Relaxed structures: I41/amd HfSiO4(110) on Fm-3m BaSe(100)

3 cells of HfSiO4(110) on 4 of BaSe(100), with [1-10] along [011]; the film is strained by +4.5% and +0.8% in the plane and −2.6% along its normal. The learned potential PET-MAD placed the film on the substrate, for up to three pairs of terminations. DFT then relaxed up to 6 Å on each side of the interface, with the rest of the substrate held and the rest of the film rigid, and the same atoms of each slab alone.

The interface (24 Ba, 24 Hf, 96 O, 24 Se and 24 Si atoms), relaxed in r2SCAN+rVV10:
192
Lattice="-9.3468 0 0 -4.6734 -9.3468 0 0 0 50.4" pbc="T T F"
Se -9.345 -9.342 6.731
Se -4.672 -9.342 6.731
Se -9.345 -4.668 6.731
Se -4.672 -4.668 6.731
Ba -11.681 -7.006 6.753
Ba -7.008 -7.006 6.753
Ba -7.008 -2.333 6.753
Ba -2.334 -2.333 6.753
Ba -9.344 -9.342 9.983
Ba -4.67 -9.342 9.983
Se -11.682 -7.004 9.989
Se -7.009 -7.004 9.989
Ba -9.344 -4.668 9.983
Ba -4.67 -4.668 9.983
Se -7.008 -2.33 9.989
Se -2.335 -2.33 9.989
Ba -11.684 -7.01 13.303
Ba -7.01 -7.01 13.303
Se -9.347 -4.673 13.303
Se -4.673 -4.673 13.303
Ba -7.01 -2.337 13.303
Ba -2.337 -2.337 13.303
Se -4.673 0 13.303
Se 0 0 13.303
Se -11.684 -7.01 16.608
Se -7.01 -7.01 16.608
Ba -9.347 -4.673 16.608
Ba -4.673 -4.673 16.608
Se -7.01 -2.337 16.608
Se -2.337 -2.337 16.608
Ba -4.673 0 16.608
Ba 0 0 16.608
Ba -2.391 -2.341 19.802
Ba -7.063 -7.008 19.915
Se -4.642 -4.686 19.915
Se -9.449 -4.647 19.893
Ba -7.029 -2.356 19.925
Se -4.671 -0.044 19.947
Ba -11.7 -7.062 19.957
Se -0.078 -0.039 20.007
Se -7.132 -6.967 23.071
Se -7.035 -2.438 23.061
Se -11.703 -7.06 23.233
Ba -4.774 -4.824 23.238
Ba -9.415 -4.658 23.192
Ba -4.699 -9.284 23.322
Ba -4.772 -0.009 23.404
Se -2.672 -2.411 24.46
O -4.975 -7.807 25.846
O -8.569 -7.99 25.928
O -4.183 -4.984 25.948
O -9.653 -4.476 25.861
O -8.598 -1.779 25.914
O -5.212 -1.09 25.954
Hf -4.225 -2.881 26.614
Si -4.561 -6.413 26.712
Si -9.124 -3.142 26.709
Si -9.146 -9.266 26.796
Hf -9.121 -6.247 26.965
Hf -9.114 -0.098 27.023
O -12.833 -7.359 27.615
O -8.168 -4.194 27.635
O -3.475 -1.003 27.609
O -10.055 -8.266 27.738
O -5.634 -5.756 27.736
O -10.057 -2.156 27.708
O -5.833 -2.754 28.13
O -10.637 -5.78 28.209
O -3.011 -3.571 28.164
O -5.924 -8.927 28.301
O -7.593 -0.512 28.262
O -7.82 -6.778 28.395
Si -6.694 -1.673 29.043
Hf -11.49 -7.82 29.106
Hf -6.762 -4.76 29.067
Si -11.525 -4.684 29.053
Hf -2.13 -1.612 29.114
Si -6.821 -7.838 29.155
O -3.021 -5.811 29.893
O -10.662 -3.622 29.944
O -7.6 -2.726 29.907
O -5.867 -0.56 29.915
O -7.653 -8.986 29.961
O -6.003 -6.78 30.067
O -12.953 -8.303 30.499
O -10.006 -7.388 30.511
O -8.288 -5.159 30.505
O -5.297 -4.289 30.485
O -3.596 -2.08 30.503
O -0.63 -1.177 30.5
Hf -4.455 -6.297 31.347
Hf -9.129 -3.182 31.347
Hf -4.455 -0.066 31.347
Si -9.129 -6.295 31.351
Si -4.455 -3.18 31.351
Si -9.128 -0.064 31.351
O -5.334 -8.319 32.195
O -8.249 -7.39 32.191
O -10.007 -5.203 32.195
O -3.575 -4.274 32.191
O -5.334 -2.087 32.195
O -8.249 -1.158 32.191
O -10.586 -8.947 32.765
O -12.345 -6.761 32.762
O -5.913 -5.832 32.765
O -7.671 -3.645 32.762
O -10.586 -2.716 32.765
O -2.998 -0.529 32.762
Si -11.466 -7.853 33.605
Hf -6.791 -7.85 33.609
Hf -11.465 -4.735 33.609
Si -6.793 -4.737 33.605
Hf -6.791 -1.619 33.609
Si -2.12 -1.622 33.605
O -12.325 -8.952 34.456
O -10.608 -6.755 34.457
O -7.652 -5.837 34.456
O -5.934 -3.639 34.457
O -2.979 -2.721 34.456
O -1.261 -0.524 34.457
O -8.27 -8.313 35.013
O -5.315 -7.394 35.016
O -3.596 -5.197 35.013
O -9.989 -4.278 35.016
O -8.27 -2.082 35.013
O -5.315 -1.163 35.016
Hf -9.129 -6.297 35.861
Si -4.455 -6.295 35.865
Si -9.129 -3.18 35.865
Hf -4.455 -3.182 35.861
Hf -9.129 -0.066 35.861
Si -4.455 -0.064 35.865
O -10.007 -8.319 36.708
O -12.922 -7.39 36.705
O -5.334 -5.203 36.708
O -8.249 -4.274 36.705
O -10.007 -2.087 36.708
O -3.575 -1.158 36.705
O -5.913 -8.947 37.279
O -7.671 -6.761 37.276
O -10.586 -5.832 37.279
O -2.998 -3.645 37.276
O -5.913 -2.716 37.279
O -7.671 -0.529 37.276
Hf -11.465 -7.85 38.123
Si -6.793 -7.853 38.119
Si -11.466 -4.737 38.119
Hf -6.791 -4.735 38.123
Si -6.793 -1.622 38.119
Hf -2.118 -1.619 38.123
O -7.641 -8.965 38.969
O -5.946 -6.741 38.97
O -2.968 -5.849 38.969
O -10.619 -3.626 38.97
O -7.641 -2.734 38.969
O -5.945 -0.51 38.97
O -12.953 -8.311 39.526
O -9.979 -7.394 39.53
O -8.28 -5.196 39.526
O -5.305 -4.279 39.53
O -3.606 -2.08 39.526
O -0.632 -1.163 39.53
Si -9.129 -6.294 40.377
Hf -4.456 -6.298 40.391
Hf -9.129 -3.182 40.391
Si -4.456 -3.178 40.377
Si -9.129 -0.063 40.377
Hf -4.456 -0.066 40.391
O -5.347 -8.301 41.215
O -8.241 -7.401 41.221
O -10.021 -5.186 41.215
O -3.567 -4.285 41.221
O -5.347 -2.07 41.215
O -8.241 -1.17 41.221
O -10.478 -8.839 41.833
O -12.46 -6.873 41.833
O -5.805 -5.724 41.833
O -7.787 -3.758 41.833
O -10.478 -2.608 41.833
O -3.113 -0.642 41.833
Hf -6.791 -7.846 42.567
Hf -11.464 -4.73 42.567
Hf -6.791 -1.615 42.567
Si -11.466 -7.85 42.786
Si -6.792 -4.734 42.786
Si -2.119 -1.619 42.786
O -12.015 -9.203 43.57
O -10.913 -6.494 43.564
O -7.341 -6.087 43.57
O -6.24 -3.379 43.564
O -2.668 -2.972 43.57
O -1.566 -0.263 43.564

The strained slab of I41/amd HfSiO4(110) alone (24 Hf, 96 O and 24 Si atoms), relaxed in r2SCAN+rVV10:
144
Lattice="-9.3468 0 0 -4.6734 -9.3468 0 0 0 30.72" pbc="T T F"
O -8.642 -8.094 6.545
O -5.092 -7.687 6.549
O -3.967 -4.979 6.545
O -9.766 -4.571 6.55
O -8.642 -1.863 6.545
O -5.092 -1.456 6.55
Si -4.53 -6.332 7.321
Si -9.203 -3.216 7.322
Si -4.53 -0.101 7.322
Hf -9.203 -6.336 7.533
Hf -4.53 -3.221 7.533
Hf -9.203 -0.105 7.533
O -10.193 -8.454 8.267
O -12.886 -7.314 8.271
O -5.519 -5.338 8.267
O -8.212 -4.198 8.271
O -10.193 -2.223 8.267
O -3.538 -1.082 8.271
O -5.974 -8.997 8.889
O -7.754 -6.781 8.884
O -10.648 -5.881 8.889
O -3.08 -3.665 8.884
O -5.974 -2.766 8.889
O -7.754 -0.55 8.884
Hf -11.54 -7.884 9.714
Si -6.864 -7.887 9.726
Si -11.538 -4.771 9.726
Hf -6.866 -4.769 9.714
Si -6.864 -1.656 9.726
Hf -2.193 -1.653 9.714
O -7.723 -8.98 10.573
O -6.008 -6.791 10.571
O -3.049 -5.864 10.573
O -10.682 -3.675 10.571
O -7.723 -2.748 10.573
O -6.009 -0.559 10.571
O -13.024 -8.333 11.128
O -10.057 -7.436 11.13
O -8.351 -5.218 11.128
O -5.383 -4.32 11.13
O -3.677 -2.102 11.128
O -0.71 -1.204 11.13
Si -9.203 -6.326 11.981
Hf -4.53 -6.327 11.977
Hf -9.203 -3.212 11.977
Si -4.529 -3.21 11.981
Si -9.203 -0.095 11.981
Hf -4.53 -0.096 11.977
O -5.408 -8.349 12.824
O -8.323 -7.42 12.821
O -10.082 -5.233 12.824
O -3.65 -4.304 12.821
O -5.408 -2.118 12.824
O -8.323 -1.189 12.821
O -10.661 -8.977 13.395
O -12.419 -6.791 13.392
O -5.987 -5.862 13.395
O -7.746 -3.675 13.392
O -10.661 -2.746 13.395
O -3.072 -0.56 13.392
Si -11.541 -7.883 14.235
Hf -6.866 -7.881 14.239
Hf -11.539 -4.765 14.239
Si -6.867 -4.768 14.235
Si -2.194 -1.652 14.235
Hf -6.866 -1.649 14.239
O -12.4 -8.983 15.085
O -10.682 -6.785 15.087
O -7.726 -5.867 15.085
O -6.008 -3.67 15.087
O -3.053 -2.752 15.085
O -1.335 -0.554 15.087
O -8.344 -8.343 15.643
O -5.39 -7.424 15.645
O -3.67 -5.228 15.643
O -10.063 -4.309 15.645
O -8.344 -2.112 15.643
O -5.39 -1.193 15.645
Hf -9.203 -6.327 16.49
Si -4.529 -6.326 16.495
Si -9.203 -3.21 16.495
Hf -4.53 -3.212 16.49
Hf -9.203 -0.096 16.49
Si -4.529 -0.095 16.495
O -10.082 -8.349 17.338
O -12.996 -7.42 17.334
O -5.408 -5.233 17.338
O -8.323 -4.304 17.334
O -10.082 -2.118 17.338
O -3.65 -1.189 17.334
O -5.987 -8.977 17.908
O -7.746 -6.791 17.906
O -10.661 -5.862 17.908
O -3.072 -3.675 17.906
O -5.987 -2.746 17.908
O -7.746 -0.56 17.906
Si -6.867 -7.883 18.748
Si -11.541 -4.768 18.748
Si -6.867 -1.652 18.748
Hf -11.539 -7.881 18.753
Hf -6.866 -4.765 18.753
Hf -2.192 -1.649 18.753
O -7.716 -8.995 19.599
O -6.02 -6.771 19.6
O -3.042 -5.88 19.599
O -10.693 -3.656 19.6
O -7.716 -2.764 19.599
O -6.02 -0.54 19.6
O -13.027 -8.342 20.156
O -10.053 -7.425 20.159
O -8.354 -5.226 20.156
O -5.379 -4.309 20.159
O -3.68 -2.111 20.156
O -0.706 -1.193 20.159
Si -9.203 -6.324 21.006
Hf -4.53 -6.328 21.021
Hf -9.204 -3.212 21.021
Si -4.53 -3.209 21.006
Si -9.203 -0.093 21.006
Hf -4.53 -0.097 21.021
O -5.422 -8.332 21.844
O -10.095 -5.216 21.844
O -5.422 -2.1 21.844
O -8.315 -7.431 21.85
O -3.641 -4.316 21.85
O -8.315 -1.2 21.85
O -10.553 -8.87 22.463
O -12.534 -6.904 22.463
O -5.879 -5.754 22.463
O -7.861 -3.788 22.463
O -10.553 -2.639 22.463
O -3.187 -0.672 22.463
Hf -6.865 -7.876 23.197
Hf -11.538 -4.76 23.197
Hf -6.865 -1.645 23.197
Si -11.54 -7.88 23.416
Si -6.866 -4.765 23.416
Si -2.193 -1.649 23.416
O -12.089 -9.233 24.2
O -10.987 -6.524 24.193
O -7.416 -6.117 24.2
O -6.314 -3.409 24.193
O -2.742 -3.002 24.2
O -1.64 -0.293 24.193
